Relaxed point defects in ZnBaC2N4 (I-42d)

Each is one defect in a periodic cell, named by the atoms that it adds and removes. Nearby atoms may have rearranged, and its site needn't be the most stable one. Unless it was free, the lattice is the bulk crystal's, which may come from another functional.

One N vacancy (Ba8C16N31Zn8, charge +1), loosely relaxed in r2SCAN:
63
Lattice="0 8.1919 -7.251 8.1919 0 -7.251 -8.1919 0 -7.251" pbc="T T T"
Ba -0.065 8.17 -18.025
N -2.719 7.361 -17.452
C -2.721 6.152 -17.214
Ba -0.038 4.124 -16.417
Zn 4.055 8.17 -16.376
N 0.837 6.755 -15.637
C 2.05 6.752 -15.418
N 3.262 6.758 -15.194
N -4.942 6.845 -15.091
Zn -0.019 0.184 -14.578
Ba -4.108 4.109 -14.497
Zn 0.034 8.186 -14.478
N -1.31 4.846 -13.876
C 1.214 1.661 -13.799
N 1.4 2.807 -13.614
C -1.343 6.055 -13.624
C 6.852 6.291 -13.579
N -1.377 7.26 -13.376
N 6.895 7.5 -13.329
Ba -3.965 8.166 -12.68
Zn -0.055 4.016 -12.586
N 3.267 5.478 -12.072
N -3.308 2.684 -11.991
N 4.961 2.675 -12.04
N -4.91 5.547 -11.994
C 2.062 5.457 -11.821
C -6.121 5.561 -11.768
C -2.106 2.652 -11.731
N 0.858 5.432 -11.554
N -0.899 2.626 -11.47
N -7.334 5.567 -11.544
Zn 4.101 4.069 -10.889
Zn -4.118 4.121 -10.829
N 2.659 0.812 -10.331
N -5.536 0.886 -10.158
N -2.657 7.355 -10.223
C 2.656 2.017 -10.054
C -2.648 6.149 -9.97
C -5.531 2.09 -9.9
N 2.663 3.216 -9.776
N -2.65 4.943 -9.717
N 5.475 4.944 -9.723
N -5.519 3.297 -9.637
Zn -4.1 0.04 -9.046
Ba 0.033 4.129 -9.032
N 7.247 1.48 -8.527
N -0.813 1.426 -8.35
N 0.84 6.905 -8.36
C 6.048 1.45 -8.238
C -2.024 1.429 -8.122
C 2.044 6.87 -8.095
N 4.852 1.414 -7.951
N -3.235 1.433 -7.89
Ba -4.002 4.133 -7.247
N 1.428 3.282 -6.592
N -1.388 5.084 -6.566
C 1.431 2.076 -6.344
N 1.432 0.868 -6.094
Ba 4.091 0.003 -5.46
Zn 0.026 4.165 -5.463
C -2.018 2.697 -4.567
N -0.807 2.718 -4.344
Ba 0.029 0.004 -3.657

One N vacancy (Ba8C16N31Zn8, charge -1), relaxed in r2SCAN:
63
Lattice="0 8.1919 -7.251 8.1919 0 -7.251 -8.1919 0 -7.251" pbc="T T T"
Ba -0.043 8.116 -18.107
N -2.708 7.348 -17.466
C -2.698 6.14 -17.229
Ba -0.027 4.063 -16.309
N 0.844 6.712 -15.589
C 2.06 6.74 -15.388
N -4.943 6.785 -15.193
N 3.273 6.775 -15.182
Zn -0.004 8.143 -14.459
Zn 0.407 0.261 -14.092
C 2.002 2.208 -13.822
N 1.387 3.25 -13.806
N -1.473 4.913 -13.836
C -1.482 6.125 -13.597
C 6.754 6.178 -13.585
N -1.486 7.333 -13.365
N 6.722 7.361 -13.292
Zn -0.073 4.017 -12.722
Ba 4.102 8.179 -12.713
N -3.313 2.681 -12.033
N 4.946 2.685 -12.011
N -4.978 5.545 -12.036
N 3.209 5.511 -12.028
C -2.105 2.642 -11.797
C -6.18 5.519 -11.762
C 1.995 5.482 -11.814
N -0.895 2.611 -11.563
N 0.784 5.452 -11.591
N -7.378 5.466 -11.477
Zn -4.125 4.126 -10.902
Zn 4.074 4.102 -10.893
Ba -0.024 8.164 -10.794
N 2.64 0.841 -10.204
N -5.534 0.875 -10.21
N -2.706 7.378 -10.248
C 2.645 2.05 -9.967
C -5.531 2.082 -9.97
C -2.692 6.17 -10.02
N -2.68 4.957 -9.79
N -5.523 3.291 -9.73
N 2.661 3.259 -9.727
N 5.5 4.931 -9.739
Zn -4.121 0.017 -9.072
Zn 4.113 0.031 -9.064
Ba -0.022 4.116 -9.072
N 0.839 6.726 -8.477
N -0.761 1.391 -8.393
N 7.43 1.423 -8.264
C -1.978 1.413 -8.198
C 2.034 6.744 -8.222
C 6.217 1.403 -8.088
N -3.19 1.439 -7.998
N 4.987 1.401 -7.905
Ba -4.029 4.086 -7.279
Ba 4.056 4.109 -7.276
N 1.414 3.227 -6.556
N -1.396 4.963 -6.625
C 1.407 2.02 -6.309
N 1.398 0.812 -6.062
Ba -4.298 0.116 -5.562
Zn -0.024 4.115 -5.458
C -2.04 2.669 -4.512
N -0.832 2.668 -4.271

One N vacancy (Ba8C16N31Zn8, charge -3), relaxed in r2SCAN:
63
Lattice="0 8.1919 -7.251 8.1919 0 -7.251 -8.1919 0 -7.251" pbc="T T T"
N -2.66 7.349 -17.422
C -2.672 6.139 -17.207
Ba 0.042 4.101 -16.253
Zn 4.133 8.165 -16.255
N 0.814 6.728 -15.604
C 2.026 6.712 -15.381
N -4.847 6.724 -15.193
N 3.237 6.726 -15.16
Zn -0.002 8.138 -14.451
N 1.324 3.435 -13.908
N -1.649 5.049 -13.712
C 6.686 6.058 -13.578
C 1.907 2.357 -13.472
C -1.569 6.258 -13.488
N -1.455 7.465 -13.259
N 6.565 7.201 -13.193
Zn -0.102 4.091 -12.786
Ba 4.073 8.123 -12.695
N -3.368 2.683 -12.092
N 4.988 2.685 -11.96
N 3.181 5.503 -11.956
N -4.992 5.587 -12.037
C -2.16 2.673 -11.841
C 1.958 5.508 -11.773
C -6.197 5.553 -11.787
N -0.957 2.68 -11.59
N 0.743 5.519 -11.597
N -7.401 5.502 -11.525
Ba -0.038 0.005 -11.049
Zn -4.167 4.125 -10.945
Zn 4.059 4.08 -10.872
Ba 0.002 8.155 -10.703
N -5.437 0.812 -10.336
N 2.664 0.77 -10.126
C -5.516 2.011 -10.068
N -2.616 7.318 -10.085
C 2.659 1.984 -9.928
C -2.68 6.101 -9.939
N -5.571 3.218 -9.833
N -2.739 4.878 -9.785
N 2.664 3.198 -9.712
N 5.501 4.924 -9.733
Ba -0.083 4.048 -9.122
Zn -4.124 0.021 -9.021
N 1.017 6.417 -8.689
N -0.696 1.338 -8.471
C -1.91 1.401 -8.267
N 7.383 1.553 -8.256
C 2.161 6.565 -8.32
N -3.116 1.466 -8.058
C 6.186 1.444 -8.043
N 4.959 1.359 -7.838
Ba -4.207 3.974 -7.275
Ba 4.05 4.1 -7.284
Zn -7.254 0.738 -7.08
N -1.384 4.863 -6.698
N 1.439 3.218 -6.542
C 1.431 2.01 -6.305
N 1.416 0.802 -6.069
Ba -4.477 0.309 -5.619
Zn -0.026 4.105 -5.478
C -1.997 2.666 -4.48
N -0.784 2.661 -4.262

One N vacancy (Ba8C16N31Zn8, charge -2, atomic moments summing to 0.5 μB), loosely relaxed in r2SCAN:
63
Lattice="0 8.1919 -7.251 8.1919 0 -7.251 -8.1919 0 -7.251" pbc="T T T"
Ba -0.05 8.138 -18.185
N -2.685 7.348 -17.429
C -2.693 6.137 -17.21
Ba -0.001 4.077 -16.28
N 0.839 6.728 -15.612
C 2.051 6.74 -15.389
N -4.916 6.77 -15.182
N 3.261 6.768 -15.164
Zn -0.004 8.138 -14.463
Zn 0.659 0.525 -14.135
N 1.347 3.345 -13.932
N -1.552 4.964 -13.791
C 1.978 2.316 -13.565
C 6.708 6.123 -13.566
C -1.517 6.174 -13.557
N -1.463 7.382 -13.322
N 6.61 7.277 -13.202
Zn -0.066 4.026 -12.773
Ba 4.092 8.155 -12.693
N -3.339 2.679 -12.057
N 4.972 2.689 -11.99
N 3.194 5.507 -12
N -4.982 5.564 -12.035
C -2.129 2.649 -11.823
C -6.185 5.533 -11.771
C 1.974 5.485 -11.806
N -0.921 2.628 -11.59
N 0.761 5.467 -11.612
N -7.385 5.481 -11.496
Zn -4.142 4.124 -10.923
Zn 4.06 4.085 -10.892
Ba -0.023 8.148 -10.789
N -5.506 0.844 -10.242
N -2.667 7.353 -10.175
N 2.648 0.808 -10.14
C -5.529 2.052 -10.003
C -2.69 6.141 -9.983
C 2.649 2.022 -9.934
N -5.542 3.262 -9.776
N -2.712 4.922 -9.788
N 2.661 3.235 -9.715
N 5.488 4.925 -9.735
Ba -0.051 4.089 -9.103
Zn -4.12 0.009 -9.043
Zn 4.136 0.018 -9.029
N 0.928 6.564 -8.659
N -0.743 1.364 -8.427
N 7.45 1.447 -8.263
C 2.085 6.659 -8.302
C -1.958 1.407 -8.224
C 6.241 1.406 -8.066
N -3.168 1.451 -8.018
N 5.013 1.389 -7.875
Ba -4.116 4.047 -7.266
Ba 4.05 4.123 -7.285
N -1.385 4.923 -6.671
N 1.426 3.224 -6.551
C 1.417 2.017 -6.313
N 1.405 0.808 -6.073
Ba -4.413 0.22 -5.582
Zn -0.028 4.118 -5.472
C -2.013 2.67 -4.501
N -0.802 2.665 -4.272

One N vacancy (Ba8C16N31Zn8, atomic moments summing to 0.6 μB), loosely relaxed in r2SCAN:
63
Lattice="0 8.1919 -7.251 8.1919 0 -7.251 -8.1919 0 -7.251" pbc="T T T"
N -2.703 7.352 -17.457
C -2.702 6.143 -17.218
Ba -0.014 4.092 -16.356
Zn 4.062 8.186 -16.36
N 0.831 6.748 -15.627
C 2.045 6.749 -15.409
N -4.949 6.797 -15.15
N 3.257 6.757 -15.187
Zn 0.007 8.165 -14.46
Zn 0.131 0.326 -14.377
C 1.628 1.692 -13.797
N -1.355 4.853 -13.848
N 1.478 2.906 -13.646
C -1.385 6.059 -13.596
C 6.826 6.292 -13.591
N -1.417 7.269 -13.354
N 6.869 7.496 -13.331
Zn 0.03 3.915 -12.714
N -3.309 2.685 -12.023
N 4.953 2.676 -12.019
N -4.934 5.546 -12.016
N 3.236 5.506 -12.032
C -2.104 2.649 -11.763
C 2.023 5.465 -11.803
C -6.142 5.551 -11.775
N 0.815 5.414 -11.566
N -0.9 2.616 -11.503
N -7.351 5.548 -11.534
Zn -4.114 4.112 -10.866
Zn 4.083 4.082 -10.883
Ba -0.005 8.185 -10.871
Ba -0.044 0.019 -10.827
N 2.643 0.824 -10.285
N -5.531 0.865 -10.2
N -2.683 7.357 -10.224
C 2.643 2.03 -10.018
C -5.536 2.07 -9.952
C -2.68 6.149 -9.974
N 2.654 3.232 -9.748
N -5.535 3.279 -9.703
N -2.684 4.942 -9.724
N 5.49 4.935 -9.726
Zn -4.11 0.027 -9.062
Ba -0.014 4.151 -9.081
N -0.779 1.421 -8.372
N 7.282 1.494 -8.432
N 0.816 6.946 -8.32
C -1.993 1.423 -8.161
C 6.078 1.447 -8.186
C 2.025 6.864 -8.11
N -3.204 1.422 -7.94
N 4.871 1.402 -7.932
Ba 4.11 4.09 -7.26
Ba -4.099 4.021 -7.24
N 1.408 3.276 -6.583
N -1.414 5.081 -6.583
C 1.413 2.069 -6.331
N 1.415 0.862 -6.079
Ba 4.109 0.012 -5.462
Ba -4.074 0.059 -5.502
Zn -0.016 4.16 -5.467
C -2.028 2.692 -4.541
N -0.817 2.71 -4.315
